Relaxed surfaces of VBO4 (P3121)

Miller indices refer to the conventional cell with roughly a = 4.8 Å, c = 10.7 Å. A slab's termination, or an adsorbate's site, needn't be the most stable one. Unless it was free, the lattice is the bulk crystal's, which may come from another functional.

A (10-12) slab with H2O added as an adsorbate (18 B, 2 H, 73 O and 18 V atoms), relaxed in r2SCAN+U with the first 34 atoms held:
111
Lattice="9.6372 0 0 0 13.4888 0 0 0 25.5642" pbc="T T F"
O 3.277 2.092 6.142
O 8.094 2.092 6.142
O 3.512 4.994 7.414
O 8.331 4.993 7.413
V 3.787 1.719 7.579
V 8.606 1.72 7.578
O 1.483 6.953 7.617
O 6.302 6.953 7.618
O 3.85 13.349 7.676
O 8.669 13.35 7.676
O 0.561 2.347 7.846
O 5.38 2.346 7.848
B 1.013 8.143 7.901
B 5.832 8.143 7.901
O 4.473 8.407 8.043
O 9.291 8.409 8.04
O 1.816 9.278 8.097
O 6.634 9.279 8.095
V 2.417 5.564 8.387
V 7.236 5.564 8.386
O 3.889 11.127 8.416
O 8.708 11.128 8.415
B 4.436 12.439 8.408
B 9.255 12.44 8.408
O 2.714 2.252 8.835
O 7.533 2.253 8.836
V 3.394 9.54 8.758
V 8.212 9.541 8.755
B 1.392 2.818 8.911
B 6.211 2.818 8.912
O 1.419 4.289 8.918
O 6.238 4.289 8.918
O 0.767 12.607 9.16
O 5.585 12.606 9.159
O 3.174 6.281 9.831
O 8.005 6.264 9.827
O 0.839 2.447 10.285
O 5.638 2.436 10.269
O 3.262 9.333 10.417
O 8.09 9.348 10.42
V 1.413 12.435 10.759
V 6.232 12.461 10.793
O 3.013 12.969 10.833
O 3.596 4.238 10.97
O 8.498 4.268 11.043
B 3.668 5.665 11
B 8.525 5.702 11.01
O 7.798 13.052 11.004
O 1.425 10.742 11.122
O 5.105 6.085 11.24
O 0.298 6.18 11.235
O 6.311 10.778 11.197
V 4.545 2.895 11.481
V 9.47 2.944 11.546
B 7.123 9.646 11.527
B 2.314 9.689 11.519
O 6.275 8.512 11.757
O 0.419 13.248 11.821
O 5.163 13.221 11.823
O 3.569 1.534 11.886
O 1.546 8.549 11.911
B 3.726 0.124 12.011
O 8.506 1.604 11.988
B 8.635 0.18 12.152
O 2.921 6.175 12.218
O 7.747 6.225 12.202
V 1.38 6.879 12.307
V 6.181 6.863 12.256
O 3.194 10.144 12.627
O 7.979 9.905 12.724
O 5.343 3.368 12.888
O 0.713 3.472 12.931
O 3.232 13.082 13.225
O 8.328 13.161 13.404
O 0.726 6.793 13.911
O 5.564 6.837 13.889
B 1.475 3.1 14.123
O 2.757 3.753 14.107
O 1.597 1.653 14.189
B 5.977 3.015 14.196
O 7.207 3.772 14.18
O 6.15 1.599 14.265
V 3.241 9.825 14.28
V 8.062 9.672 14.389
O 3.73 8.209 14.513
O 6.076 12.347 14.47
B 9.169 6.779 14.638
B 4.403 6.984 14.617
V 2.422 0.224 14.653
V 7.279 0.354 14.718
O 8.52 8.052 14.728
B 5.693 11.177 14.837
O 8.601 1.901 14.94
O 1.668 10.086 14.943
O 6.487 10.011 15.006
O 9.121 10.82 15.116
O 4.327 10.872 15.054
B 0.819 11.19 15.108
O 8.69 5.733 15.244
O 1.239 12.43 15.243
O 5.189 3.458 15.344
O 0.739 3.601 15.331
V 8.442 3.837 15.37
O 3.896 6.078 15.429
H 9.295 1.53 15.495
V 3.7 4.261 15.466
O 3.463 0.555 15.785
H 1.342 3.739 16.099
O 7.592 13.461 16.227
O 7.884 3.707 16.824
O 2.91 3.868 16.804

A (10-12) slab with H2O added as an adsorbate (18 B, 2 H, 73 O and 18 V atoms), relaxed in r2SCAN+U with the first 34 atoms held:
111
Lattice="9.6372 0 0 0 13.4888 0 0 0 25.5642" pbc="T T F"
O 3.277 2.092 6.142
O 8.094 2.092 6.142
O 3.512 4.994 7.414
O 8.331 4.993 7.413
V 3.787 1.719 7.579
V 8.606 1.72 7.578
O 1.483 6.953 7.617
O 6.302 6.953 7.618
O 3.85 13.349 7.676
O 8.669 13.35 7.676
O 0.561 2.347 7.846
O 5.38 2.346 7.848
B 1.013 8.143 7.901
B 5.832 8.143 7.901
O 4.473 8.407 8.043
O 9.291 8.409 8.04
O 1.816 9.278 8.097
O 6.634 9.279 8.095
V 2.417 5.564 8.387
V 7.236 5.564 8.386
O 3.889 11.127 8.416
O 8.708 11.128 8.415
B 4.436 12.439 8.408
B 9.255 12.44 8.408
O 2.714 2.252 8.835
O 7.533 2.253 8.836
V 3.394 9.54 8.758
V 8.212 9.541 8.755
B 1.392 2.818 8.911
B 6.211 2.818 8.912
O 1.419 4.289 8.918
O 6.238 4.289 8.918
O 0.767 12.607 9.16
O 5.585 12.606 9.159
O 3.2 6.291 9.805
O 8.003 6.318 9.798
O 0.831 2.425 10.26
O 5.657 2.424 10.267
O 3.282 9.344 10.422
O 8.114 9.333 10.422
V 1.369 12.519 10.792
V 6.217 12.512 10.792
O 2.907 13.201 10.916
O 7.723 13.273 10.862
O 3.739 4.309 11.013
O 8.567 4.35 10.999
B 3.735 5.738 10.987
B 8.569 5.782 10.973
O 5.153 6.248 11.194
O 0.316 6.32 11.17
O 1.533 10.837 11.162
O 6.472 10.865 11.249
V 4.696 2.98 11.542
V 9.51 3.013 11.524
B 2.39 9.757 11.546
B 7.24 9.696 11.588
O 0.262 13.204 11.849
O 6.347 8.616 11.912
O 5.102 13.181 11.85
O 1.615 8.654 12.004
B 3.711 0.229 12.099
B 8.507 0.272 12.069
O 3.722 1.655 12.062
O 8.536 1.698 12.062
O 2.97 6.25 12.18
O 7.766 6.281 12.179
V 6.222 6.931 12.286
V 1.426 6.951 12.275
O 3.348 10.224 12.604
O 8.166 9.939 12.724
O 5.663 3.525 12.824
O 0.85 3.575 12.791
O 7.946 13.22 13.244
O 3.19 13.192 13.305
O 0.837 6.761 13.859
O 5.537 6.763 13.907
B 1.39 3.207 14.138
O 1.427 1.739 14.172
B 6.234 3.225 14.189
O 2.732 3.76 14.202
O 7.536 3.829 14.239
O 6.275 1.76 14.289
V 3.574 10.038 14.251
V 8.471 9.9 14.388
B 4.393 7.069 14.591
O 3.973 8.414 14.579
V 2.479 0.516 14.722
V 7.314 0.476 14.728
O 9.535 11.191 14.839
O 9.135 8.452 14.908
O 4.806 11.065 14.853
B 0.07 7.064 15.035
O 2.084 10.378 15.05
O 0.582 3.723 15.199
O 5.386 3.776 15.228
O 6.959 10.21 15.192
B 6.122 11.331 15.226
B 1.206 11.466 15.188
O 3.659 6.234 15.326
V 3.77 4.333 15.451
V 8.627 4.36 15.489
O 8.784 6.185 15.494
O 8.491 1.054 15.596
O 3.597 1.165 15.622
O 6.509 12.538 15.578
O 1.613 12.648 15.604
H 2.147 6.846 15.836
O 1.263 7.211 16.143
O 8.126 3.948 16.925
O 3.223 4.034 16.898
H 1.012 6.731 16.945

A (10-12) slab with NH3 added as an adsorbate (18 B, 3 H, 1 N, 72 O and 18 V atoms), relaxed in r2SCAN+U with the first 34 atoms held:
112
Lattice="9.6372 0 0 0 13.4888 0 0 0 25.5642" pbc="T T F"
O 3.277 2.092 6.142
O 8.094 2.092 6.142
O 3.512 4.994 7.414
O 8.331 4.993 7.413
V 3.787 1.719 7.579
V 8.606 1.72 7.578
O 1.483 6.953 7.617
O 6.302 6.953 7.618
O 3.85 13.349 7.676
O 8.669 13.35 7.676
O 0.561 2.347 7.846
O 5.38 2.346 7.848
B 1.013 8.143 7.901
B 5.832 8.143 7.901
O 4.473 8.407 8.043
O 9.291 8.409 8.04
O 1.816 9.278 8.097
O 6.634 9.279 8.095
V 2.417 5.564 8.387
V 7.236 5.564 8.386
O 3.889 11.127 8.416
O 8.708 11.128 8.415
B 4.436 12.439 8.408
B 9.255 12.44 8.408
O 2.714 2.252 8.835
O 7.533 2.253 8.836
V 3.394 9.54 8.758
V 8.212 9.541 8.755
B 1.392 2.818 8.911
B 6.211 2.818 8.912
O 1.419 4.289 8.918
O 6.238 4.289 8.918
O 0.767 12.607 9.16
O 5.585 12.606 9.159
O 3.183 6.282 9.823
O 8.004 6.279 9.823
O 0.831 2.424 10.262
O 5.65 2.426 10.264
O 3.297 9.33 10.423
O 8.113 9.329 10.421
V 1.399 12.499 10.78
V 6.216 12.497 10.781
O 2.938 13.191 10.869
O 7.756 13.185 10.875
O 3.719 4.302 11.031
O 8.537 4.299 11.033
B 3.717 5.729 11.004
B 8.536 5.725 11.005
O 0.303 6.244 11.233
O 5.121 6.249 11.231
O 1.566 10.822 11.166
O 6.38 10.819 11.165
V 4.683 2.969 11.542
V 9.502 2.966 11.543
B 2.387 9.711 11.544
B 7.206 9.712 11.543
O 1.558 8.605 11.92
O 6.383 8.605 11.928
O 0.305 13.181 11.851
O 5.121 13.179 11.851
B 3.717 0.21 12.073
B 8.537 0.208 12.077
O 3.718 1.636 12.055
O 8.535 1.634 12.055
O 2.936 6.24 12.209
O 7.753 6.236 12.208
V 1.396 6.927 12.303
V 6.215 6.926 12.305
O 3.298 10.087 12.666
O 8.121 10.095 12.661
O 0.834 3.505 12.824
O 5.65 3.513 12.823
O 3.178 13.139 13.252
O 8.005 13.139 13.26
O 0.766 6.817 13.925
O 5.582 6.809 13.926
O 1.425 1.645 14.172
O 6.24 1.646 14.163
B 1.391 3.115 14.172
B 6.211 3.116 14.168
O 2.715 3.684 14.252
O 7.531 3.685 14.251
V 3.395 9.879 14.332
V 8.216 9.888 14.327
V 2.426 0.368 14.693
V 7.237 0.369 14.693
B 4.437 6.98 14.681
B 9.255 6.987 14.678
O 3.89 8.29 14.678
O 8.708 8.298 14.671
O 1.816 10.146 14.991
O 6.637 10.158 14.984
O 4.472 11.017 15.045
O 9.295 11.022 15.044
O 0.561 3.587 15.238
O 5.375 3.584 15.237
B 1.017 11.283 15.184
B 5.829 11.287 15.183
O 3.854 6.067 15.417
O 8.671 6.074 15.41
V 3.787 4.213 15.507
V 8.606 4.218 15.506
O 1.491 12.473 15.464
O 6.294 12.481 15.471
O 3.537 0.941 15.651
O 8.329 0.94 15.671
O 3.275 3.829 16.948
O 8.094 3.845 16.944
H 4.398 0.839 18.036
H 3.289 1.977 18.36
N 3.709 1.127 18.719
H 4.191 1.354 19.578

A (10-12) slab with NH3 added as an adsorbate (18 B, 3 H, 1 N, 72 O and 18 V atoms), relaxed in r2SCAN+U with the first 34 atoms held:
112
Lattice="9.6372 0 0 0 13.4888 0 0 0 25.5642" pbc="T T F"
O 3.277 2.092 6.142
O 8.094 2.092 6.142
O 3.512 4.994 7.414
O 8.331 4.993 7.413
V 3.787 1.719 7.579
V 8.606 1.72 7.578
O 1.483 6.953 7.617
O 6.302 6.953 7.618
O 3.85 13.349 7.676
O 8.669 13.35 7.676
O 0.561 2.347 7.846
O 5.38 2.346 7.848
B 1.013 8.143 7.901
B 5.832 8.143 7.901
O 4.473 8.407 8.043
O 9.291 8.409 8.04
O 1.816 9.278 8.097
O 6.634 9.279 8.095
V 2.417 5.564 8.387
V 7.236 5.564 8.386
O 3.889 11.127 8.416
O 8.708 11.128 8.415
B 4.436 12.439 8.408
B 9.255 12.44 8.408
O 2.714 2.252 8.835
O 7.533 2.253 8.836
V 3.394 9.54 8.758
V 8.212 9.541 8.755
B 1.392 2.818 8.911
B 6.211 2.818 8.912
O 1.419 4.289 8.918
O 6.238 4.289 8.918
O 0.767 12.607 9.16
O 5.585 12.606 9.159
O 3.207 6.273 9.813
O 8.017 6.302 9.803
O 0.83 2.419 10.259
O 5.645 2.416 10.262
O 3.304 9.324 10.419
O 8.104 9.322 10.418
V 1.387 12.522 10.792
V 6.157 12.501 10.813
O 2.885 13.282 10.881
O 8.552 4.314 10.988
B 3.753 5.739 10.998
B 8.567 5.743 10.973
O 7.67 13.24 10.961
O 3.756 4.314 11.055
O 0.335 6.256 11.192
O 5.158 6.275 11.213
O 6.375 10.817 11.165
O 1.612 10.85 11.182
V 9.518 2.999 11.53
B 2.406 9.722 11.547
B 7.216 9.729 11.548
V 4.715 2.971 11.562
O 0.251 13.183 11.831
O 1.556 8.624 11.91
O 5.038 13.107 11.898
O 6.422 8.62 11.994
B 8.525 0.247 12.108
O 3.77 1.651 12.126
O 8.562 1.678 12.092
B 3.633 0.22 12.157
O 7.798 6.247 12.185
O 2.972 6.281 12.192
V 1.421 6.941 12.273
V 6.257 6.925 12.301
O 8.164 10.157 12.624
O 3.342 10.051 12.66
O 5.735 3.542 12.797
O 0.876 3.632 12.758
O 3.022 13.157 13.273
O 8.042 13.198 13.332
O 5.65 6.722 13.924
O 0.801 6.823 13.901
O 1.542 1.801 14.086
B 6.291 3.205 14.145
B 1.471 3.253 14.075
O 6.355 1.737 14.198
O 7.607 3.795 14.23
O 2.787 3.858 14.163
V 3.528 9.876 14.319
V 8.351 9.978 14.281
O 8.81 8.379 14.638
V 7.295 0.441 14.75
B 4.547 6.982 14.71
B 9.317 7.057 14.668
O 4.088 8.318 14.687
V 2.475 0.561 14.816
O 9.516 11.077 14.894
O 1.97 10.048 15.04
O 6.816 10.295 15.02
O 4.604 11.048 14.978
O 0.644 3.705 15.175
O 5.446 3.689 15.201
B 1.244 11.256 15.157
B 5.935 11.37 15.184
O 3.821 1.152 15.382
O 8.723 6.175 15.439
V 3.843 4.271 15.469
V 8.689 4.319 15.478
O 3.929 6.124 15.489
O 1.786 12.386 15.485
O 6.323 12.582 15.523
O 8.403 0.973 15.753
H 0.516 1.181 16.57
N 1.53 1.198 16.677
H 1.822 2.15 16.887
O 3.277 3.788 16.867
O 8.216 3.887 16.917
H 1.792 0.602 17.452

A (10-12) slab (18 B, 72 O and 18 V atoms), relaxed in r2SCAN+U with the first 34 atoms held:
108
Lattice="9.6372 0 0 0 13.4888 0 0 0 25.5642" pbc="T T F"
O 3.277 2.092 6.142
O 8.094 2.092 6.142
O 3.512 4.994 7.414
O 8.331 4.993 7.413
V 3.787 1.719 7.579
V 8.606 1.72 7.578
O 1.483 6.953 7.617
O 6.302 6.953 7.618
O 3.85 13.349 7.676
O 8.669 13.35 7.676
O 0.561 2.347 7.846
O 5.38 2.346 7.848
B 1.013 8.143 7.901
B 5.832 8.143 7.901
O 4.473 8.407 8.043
O 9.291 8.409 8.04
O 1.816 9.278 8.097
O 6.634 9.279 8.095
V 2.417 5.564 8.387
V 7.236 5.564 8.386
O 3.889 11.127 8.416
O 8.708 11.128 8.415
B 4.436 12.439 8.408
B 9.255 12.44 8.408
O 2.714 2.252 8.835
O 7.533 2.253 8.836
V 3.394 9.54 8.758
V 8.212 9.541 8.755
B 1.392 2.818 8.911
B 6.211 2.818 8.912
O 1.419 4.289 8.918
O 6.238 4.289 8.918
O 0.767 12.607 9.16
O 5.585 12.606 9.159
O 3.183 6.286 9.821
O 8.003 6.283 9.822
O 0.831 2.425 10.261
O 5.65 2.426 10.263
O 3.298 9.331 10.423
O 8.115 9.331 10.42
V 1.4 12.5 10.781
V 6.216 12.497 10.781
O 2.939 13.19 10.872
O 7.756 13.183 10.876
O 3.718 4.303 11.026
O 8.534 4.298 11.025
B 3.716 5.728 11.002
B 8.533 5.724 11.003
O 0.3 6.243 11.233
O 5.119 6.251 11.23
O 1.566 10.822 11.166
O 6.379 10.818 11.165
V 4.683 2.971 11.541
V 9.5 2.967 11.54
B 2.385 9.711 11.543
B 7.206 9.713 11.544
O 1.558 8.605 11.918
O 6.386 8.606 11.929
O 0.306 13.18 11.852
O 5.123 13.18 11.851
B 3.718 0.212 12.077
B 8.538 0.209 12.079
O 3.719 1.637 12.054
O 8.536 1.634 12.052
O 2.933 6.238 12.206
O 7.75 6.232 12.207
V 1.394 6.927 12.302
V 6.214 6.926 12.304
O 3.298 10.085 12.667
O 8.123 10.099 12.66
O 0.829 3.511 12.819
O 5.648 3.514 12.821
O 3.182 13.143 13.256
O 8.007 13.142 13.261
O 0.765 6.822 13.925
O 5.583 6.813 13.926
O 1.415 1.647 14.163
O 6.241 1.649 14.163
B 1.387 3.118 14.17
B 6.209 3.12 14.171
O 2.71 3.684 14.247
O 7.529 3.688 14.247
V 3.392 9.88 14.332
V 8.212 9.889 14.325
V 2.415 0.373 14.692
V 7.238 0.374 14.695
B 4.436 6.982 14.679
B 9.254 6.989 14.676
O 3.893 8.296 14.677
O 8.705 8.301 14.667
O 1.812 10.146 14.988
O 6.63 10.152 14.975
O 4.467 11.018 15.044
O 9.289 11.018 15.049
O 0.556 3.592 15.233
O 5.376 3.588 15.236
B 1.011 11.282 15.183
B 5.826 11.286 15.175
O 3.846 6.072 15.408
O 8.666 6.081 15.409
V 3.784 4.214 15.505
V 8.603 4.222 15.503
O 1.482 12.473 15.461
O 6.295 12.476 15.457
O 3.511 0.948 15.663
O 8.33 0.942 15.673
O 3.273 3.84 16.942
O 8.091 3.848 16.939
